Relaxed surfaces of Th3B2C3 (P2/m)

Miller indices refer to the conventional cell with roughly a = 3.7 Å, b = 3.8 Å, c = 9.2 Å, beta = 99.8°. A slab's termination, or an adsorbate's site, needn't be the most stable one. Unless it was free, the lattice is the bulk crystal's, which may come from another functional.

A (110) slab (8 B, 12 C and 12 Th atoms), relaxed in PBEsol:
32
Lattice="5.2311 0 0 1.1355 9.1104 0 0 0 24.2897" pbc="T T F"
C 3.824 6.246 7.945
Th 1.23 6.184 7.993
B 3.605 4.822 8.134
C 1.28 8.634 8.346
Th 3.872 8.802 8.29
Th 5.318 2.32 8.643
C 2.649 2.108 8.696
B 2.617 3.665 8.898
B 1.387 4.392 10.216
C 1.366 5.953 10.415
Th 3.966 5.705 10.624
C 3.936 8.394 10.713
Th 1.33 8.415 10.854
C 5.429 1.808 11.043
Th 2.815 2.079 11.235
B 5.576 3.324 11.17
B 3.853 4.101 13.119
Th 1.382 5.346 13.055
C 4 5.617 13.246
Th 4.003 8.12 13.436
C 1.397 8.141 13.577
Th 0.231 1.72 13.666
C 2.832 1.472 13.875
B 2.811 3.033 14.074
B 1.58 3.76 15.392
Th 4.111 5.105 15.647
C 1.548 5.317 15.593
C 4.053 7.901 15.943
Th 1.461 7.733 16
B 0.593 2.603 16.156
C 0.374 1.179 16.345
Th 2.968 1.241 16.297

A (001) slab (4 B, 6 C and 6 Th atoms), relaxed in PBEsol with the first 5 atoms held:
16
Lattice="3.6352 0 0 0 3.7616 0 0 0 31.1905" pbc="T T F"
B 2.102 0 12.824
Th 0.192 1.881 14.092
C 2.004 0 14.346
Th 2.001 0 16.844
C 0.184 1.881 16.844
Th 3.585 0 7.925
C 1.801 1.881 8.081
C 3.596 0 10.29
Th 1.772 1.881 10.593
B 3.504 0 11.821
C 2.005 0 19.341
Th 0.168 1.881 19.6
B 1.884 0 20.863
B 0.48 0 21.887
Th 2.195 1.881 23.084
C 0.326 0 23.389

A (11-1) slab (10 B, 15 C and 15 Th atoms), relaxed in PBEsol:
40
Lattice="5.2311 0 0 -1.3908 9.1482 0 0 0 27.3538" pbc="T T F"
C -0.18 2.696 8.196
Th 2.47 2.662 8.246
B -0.48 4.103 8.402
Th 5.183 0.048 8.555
C 2.589 0.238 8.595
C 3.769 6.801 8.94
Th 1.191 6.548 8.976
B 3.744 5.241 9.169
B 2.549 4.481 10.513
C 2.58 2.925 10.666
Th -0.013 3.15 10.843
C 0.029 0.456 10.973
Th 2.653 0.433 11.114
C 1.29 7.075 11.375
Th 3.915 6.838 11.506
B 1.309 5.531 11.644
B 0.111 4.846 13.093
Th 2.748 3.564 13.317
C 0.145 3.305 13.369
Th 0.179 0.822 13.677
C 2.794 0.822 13.677
Th 1.45 7.229 14.037
C 4.053 7.488 13.984
B 4.086 5.947 14.261
B 2.888 5.262 15.71
Th 0.283 3.955 15.848
C 2.907 3.719 15.979
Th 2.935 1.211 16.24
C 0.329 1.188 16.38
Th -1.02 7.643 16.511
C 1.617 7.869 16.688
B 1.649 6.312 16.841
B 0.454 5.552 18.185
C 0.428 3.993 18.414
Th 3.007 4.245 18.378
C 2.999 1.407 18.759
Th 0.405 1.597 18.799
B -0.554 6.691 18.951
Th 1.728 8.131 19.108
C -0.854 8.097 19.158

A (22-1) slab (16 B, 24 C and 24 Th atoms), relaxed in PBEsol with the first 32 atoms held:
64
Lattice="5.2311 0 0 -0.2553 18.0706 0 0 0 25.0306" pbc="T T F"
B 2.775 4.057 10.424
C 2.707 2.536 10.517
Th 0.095 2.791 10.509
C 0.089 0.038 10.555
Th 2.705 0.038 10.555
Th -0.172 15.357 10.601
C 2.448 15.611 10.593
B 2.38 14.09 10.686
B 1.384 13.111 11.731
C 1.316 11.591 11.824
Th 3.936 11.845 11.815
Th 3.924 6.34 11.908
C 1.312 6.595 11.9
Th 1.314 9.093 11.862
C 3.93 9.093 11.862
B 1.244 5.074 11.993
B 0.249 4.095 13.037
C 0.18 2.574 13.13
Th 2.8 2.829 13.122
Th 0.179 0.076 13.169
C 2.794 0.076 13.169
Th 2.533 15.395 13.215
C -0.078 15.649 13.207
B -0.147 14.129 13.3
B 4.089 13.149 14.344
C 4.021 11.629 14.437
Th 1.409 11.883 14.429
Th 1.397 6.379 14.522
C 4.017 6.633 14.514
C 1.403 9.131 14.476
Th 4.019 9.131 14.476
B 3.949 5.112 14.607
C 5.081 2.62 7.904
C 2.616 0.027 8.037
Th 5.223 0.032 7.957
Th 2.544 2.622 8.009
C 4.895 15.593 7.962
Th 2.332 15.475 8.09
B 4.82 4.023 8.28
B 4.734 14.158 8.261
B 3.823 13.041 9.09
B 3.842 5.023 9.29
Th 1.256 6.403 9.347
Th 3.875 9.041 9.289
C 3.797 11.525 9.272
Th 1.231 11.73 9.27
C 3.839 6.598 9.353
C 1.278 9.037 9.361
C 0.214 0.132 15.67
Th 2.848 0.128 15.742
C 2.885 2.571 15.677
Th 0.237 2.766 15.684
B 2.882 4.146 15.741
Th 0.007 15.51 15.761
C 2.671 15.714 15.758
B 2.646 14.199 15.94
B 1.904 5.146 16.751
B 1.735 13.082 16.77
Th 4.137 11.765 16.941
Th 4.18 6.547 17.022
C 4.108 9.142 16.993
C 1.643 6.549 17.127
Th 1.501 9.137 17.074
C 1.574 11.646 17.068
